Relaxed crystal structures

Bi3Se3S (P21/m), relaxed in r2SCAN+rVV10:
{"group": "P2_1/m", "cell": {"a": 7.883, "b": 4.38, "c": 11.568, "beta": 84.09}, "sites": [["Bi", "2e", 0.0606, 0.25, 0.1376], ["Bi", "2e", 0.2425, 0.25, 0.5963], ["Bi", "2e", 0.569, 0.25, 0.1375], ["Se", "2e", 0.0186, 0.25, 0.3715], ["Se", "2e", 0.5171, 0.25, 0.3773], ["Se", "2e", 0.6953, 0.25, 0.877], ["S", "2e", 0.204, 0.25, 0.8439]]}

K4Bi2S (C2/m), relaxed in r2SCAN+rVV10:
{"group": "C2/m", "cell": {"a": 19.348, "b": 4.874, "c": 5.21, "beta": 103.63}, "sites": [["Bi", "4i", 0.2576, 0, 0.3121], ["K", "4i", 0.0986, 0, 0.5874], ["K", "4i", 0.6056, 0, 0.084], ["S", "2a", 0, 0, 0]]}

Na4Bi2S (I4/mmm), relaxed in r2SCAN+rVV10:
{"group": "I4/mmm", "cell": {"a": 4.655, "c": 16.753}, "sites": [["S", "2a", 0, 0, 0], ["Na", "8g", 0, 0.5, 0.0983], ["Bi", "4e", 0, 0, 0.2609]]}

LaBiS (P4/nmm), relaxed in r2SCAN+rVV10:
{"group": "P4/nmm", "origin": 2, "cell": {"a": 4.28, "c": 9.083}, "sites": [["Bi", "2a", 0.75, 0.25, 0], ["La", "2c", 0.25, 0.25, 0.3126], ["S", "2c", 0.25, 0.25, 0.6286]]}

SrBi2 (P4/mmm), no spin, relaxed in r2SCAN+rVV10:
{"group": "P4/mmm", "cell": {"a": 4.659, "c": 5.187}, "sites": [["Sr", "1b", 0, 0, 0.5], ["Bi", "2f", 0, 0.5, 0]]}

Cs4Bi2S (C2/m), relaxed in r2SCAN+rVV10:
{"group": "C2/m", "cell": {"a": 21.078, "b": 4.975, "c": 5.978, "beta": 101.53}, "sites": [["Bi", "4i", 0.2588, 0, 0.3474], ["Cs", "4i", 0.0927, 0, 0.5553], ["Cs", "4i", 0.6145, 0, 0.0656], ["S", "2a", 0, 0, 0]]}

CaBi6S9 (P-31m), relaxed in r2SCAN+rVV10:
{"group": "P-31m", "cell": {"a": 7.272, "c": 9.586}, "sites": [["Ca", "1b", 0, 0, 0.5], ["S", "1a", 0, 0, 0], ["S", "2c", "1/3", "2/3", 0], ["Bi", "6k", 0.3291, 0, 0.1762], ["S", "6k", 0.6883, 0, 0.3217]]}

Co3Bi2S2 (I213), relaxed in r2SCAN+rVV10:
{"group": "I2_13", "cell": {"a": 7.878}, "sites": [["Co", "12b", 0.2562, 0, 0.25], ["S", "8a", 0.2725, 0.2725, 0.2725], ["Bi", "8a", 0.0031, 0.0031, 0.0031]]}

Mn3Bi2S2 (I213), relaxed in r2SCAN:
{"group": "I2_13", "cell": {"a": 8.552}, "sites": [["Mn", "12b", 0.2657, 0, 0.25], ["S", "8a", 0.2709, 0.2709, 0.2709], ["Bi", "8a", 0.005, 0.005, 0.005]]}

Cu3Bi2S2 (I213), relaxed in r2SCAN+rVV10:
{"group": "I2_13", "cell": {"a": 8.184}, "sites": [["Cu", "12b", 0.2572, 0, 0.25], ["S", "8a", 0.2709, 0.2709, 0.2709], ["Bi", "8a", -0.0075, -0.0075, -0.0075]]}

Cu3Tl2S2 (I213), relaxed in r2SCAN+rVV10:
{"group": "I2_13", "cell": {"a": 8.279}, "sites": [["Cu", "12b", 0.2513, 0, 0.25], ["S", "8a", 0.2615, 0.2615, 0.2615], ["Tl", "8a", -0.0123, -0.0123, -0.0123]]}
